Relaxed structures: BiAsSe3

One point defect at a time was put into a sheet of BiAsSe3: Se vacancy (next to 3 As); As-on-Se antisite (next to 3 As and 3 Bi); Se vacancy (next to 3 Bi). The perfect cell has 45 atoms. Its lattice was held, and the atoms relaxed.

A sheet of BiAsSe3, relaxed in PBEsol:
45
Lattice="11.7591 0 0 -5.8796 10.1837 0 0 0 19.8462" pbc="T T F"
Se 0 2.263 6.557
Se 3.92 2.263 6.557
Se 7.839 2.263 6.557
Se -1.96 5.658 6.557
Se 1.96 5.658 6.557
Se 5.88 5.658 6.557
Se -3.92 9.052 6.557
Se 0 9.052 6.557
Se 3.92 9.052 6.557
Bi 0 0 8.233
Bi 3.92 0 8.233
Bi 7.839 0 8.233
Bi -1.96 3.395 8.233
Bi 1.96 3.395 8.233
Bi 5.88 3.395 8.233
Bi -3.92 6.789 8.233
Bi 0 6.789 8.233
Bi 3.92 6.789 8.233
Se 1.96 1.132 10.239
Se 5.88 1.132 10.239
Se 9.799 1.132 10.239
Se 0 4.526 10.239
Se 3.92 4.526 10.239
Se 7.839 4.526 10.239
Se -1.96 7.921 10.239
Se 1.96 7.921 10.239
Se 5.88 7.921 10.239
As 0 2.263 11.911
As 3.92 2.263 11.911
As 7.839 2.263 11.911
As -1.96 5.658 11.911
As 1.96 5.658 11.911
As 5.88 5.658 11.911
As -3.92 9.052 11.911
As 0 9.052 11.911
As 3.92 9.052 11.911
Se 0 0 13.277
Se 3.92 0 13.277
Se 7.839 0 13.277
Se -1.96 3.395 13.277
Se 1.96 3.395 13.277
Se 5.88 3.395 13.277
Se -3.92 6.789 13.277
Se 0 6.789 13.277
Se 3.92 6.789 13.277

A neutral Se vacancy (next to 3 As) in a sheet of BiAsSe3, 45-atom cell, relaxed in PBEsol:
44
Lattice="11.7591 0 0 -5.8796 10.1837 0 0 0 19.8462" pbc="T T F"
Se -2.027 5.619 6.451
Se 2.027 5.619 6.451
Se 0 9.129 6.451
Se 0 2.227 6.608
Se 3.922 2.265 6.564
Se 7.837 2.265 6.564
Se 5.88 5.655 6.564
Se -3.951 9.07 6.608
Se 3.951 9.07 6.608
Bi 0 6.789 7.886
Bi 3.908 0.005 8.223
Bi 7.851 0.005 8.223
Bi 1.958 3.382 8.223
Bi 5.88 3.395 8.246
Bi 9.801 3.382 8.223
Bi 3.93 6.797 8.223
Bi 7.829 6.797 8.223
Bi 0 0 8.348
Se 2.009 1.16 10.209
Se 9.75 1.16 10.209
Se 5.88 7.863 10.209
Se 5.88 1.155 10.305
Se 0 4.542 10.281
Se 3.94 4.514 10.305
Se 7.819 4.514 10.305
Se -1.946 7.913 10.281
Se 1.946 7.913 10.281
As 3.955 2.283 11.861
As 7.804 2.283 11.861
As 0 2.536 11.879
As 5.88 5.617 11.861
As -3.683 8.916 11.879
As 3.683 8.916 11.879
As -1.952 5.662 11.996
As 1.952 5.662 11.996
As 0 9.043 11.996
Se -1.92 3.446 13.284
Se 1.92 3.446 13.284
Se 5.88 3.395 13.264
Se -3.855 6.797 13.284
Se 0 6.789 13.349
Se 3.855 6.797 13.284
Se -1.935 10.124 13.284
Se 1.935 10.124 13.284

A neutral As-on-Se antisite (next to 3 As and 3 Bi) in a sheet of BiAsSe3, 45-atom cell, relaxed in PBEsol:
45
Lattice="11.7591 0 0 -5.8796 10.1837 0 0 0 19.8462" pbc="T T F"
Se -0.016 2.272 6.537
Se 3.935 2.269 6.528
Se -3.918 9.035 6.528
Se 7.832 2.255 6.566
Se -1.958 5.667 6.566
Se 1.966 5.689 6.577
Se 5.868 5.663 6.582
Se 3.895 9.03 6.577
Se -0.028 9.067 6.593
Bi 3.867 0.029 8.233
Bi -1.923 3.372 8.223
Bi 1.973 3.412 8.214
Bi 5.859 3.398 8.237
Bi 7.825 6.803 8.237
Bi 5.87 10.163 8.214
Bi 7.818 0.024 8.252
Bi -0.032 6.794 8.252
Bi 3.906 6.796 8.282
Se 5.849 1.115 10.249
Se 9.835 1.121 10.186
Se 0.026 4.499 10.186
Se 3.906 4.496 10.23
Se 5.897 7.946 10.23
Se -1.962 7.954 10.249
As 1.921 1.153 10.318
Se 7.825 4.533 10.251
Se 1.948 7.927 10.268
As 3.733 2.227 11.808
As -3.983 9.23 11.808
As 0.014 2.254 11.881
As 1.965 5.727 11.932
As 3.861 9.011 11.932
As -0.105 9.112 11.89
As 7.872 2.243 11.989
As 6.123 5.516 11.956
As -1.927 5.638 11.989
Se 3.874 0.026 13.258
Se 7.84 0.028 13.294
Se -0.005 0.053 13.265
Se -1.927 3.375 13.306
Se 1.911 3.371 13.265
Se 6.067 3.387 13.312
Se -3.82 6.629 13.312
Se -0.025 6.774 13.294
Se 3.798 6.858 13.312

A neutral Se vacancy (next to 3 Bi) in a sheet of BiAsSe3, 45-atom cell, relaxed in PBEsol:
44
Lattice="11.7591 0 0 -5.8796 10.1837 0 0 0 19.8462" pbc="T T F"
Se 5.879 5.662 6.535
Se -0.001 9.057 6.539
Se 3.842 2.281 6.584
Se 7.913 2.281 6.585
Se -1.936 5.588 6.585
Se 1.933 5.59 6.584
Se -3.971 9.113 6.586
Se 3.97 9.114 6.586
Bi 3.914 0.008 8.211
Bi 7.844 0.008 8.21
Bi 5.877 3.394 8.202
Bi -3.917 6.794 8.204
Bi -0.001 6.787 8.209
Bi 3.914 6.795 8.201
Bi 0.001 0.147 8.305
Bi -1.834 3.326 8.302
Bi 1.825 3.323 8.298
Se 5.879 1.136 10.238
Se 3.902 4.52 10.18
Se 7.859 4.516 10.177
Se -1.962 7.925 10.239
Se 1.959 7.922 10.24
Se 5.878 7.945 10.178
Se 1.973 1.129 10.271
Se 9.783 1.127 10.273
Se 0 4.548 10.271
As 5.869 5.658 11.786
As 0.003 2.27 11.944
As 3.936 2.253 11.928
As 7.825 2.255 11.928
As -1.961 5.688 11.929
As 1.955 5.691 11.926
As -3.9 9.045 11.929
As 3.901 9.05 11.93
As -0.002 9.058 11.882
Se 5.878 3.395 13.231
Se -3.913 6.798 13.235
Se 3.912 6.795 13.235
Se 3.927 0.001 13.272
Se 7.836 0.003 13.273
Se 1.97 3.403 13.292
Se 9.787 3.407 13.29
Se -0.001 6.804 13.271
Se 5.88 10.174 13.291
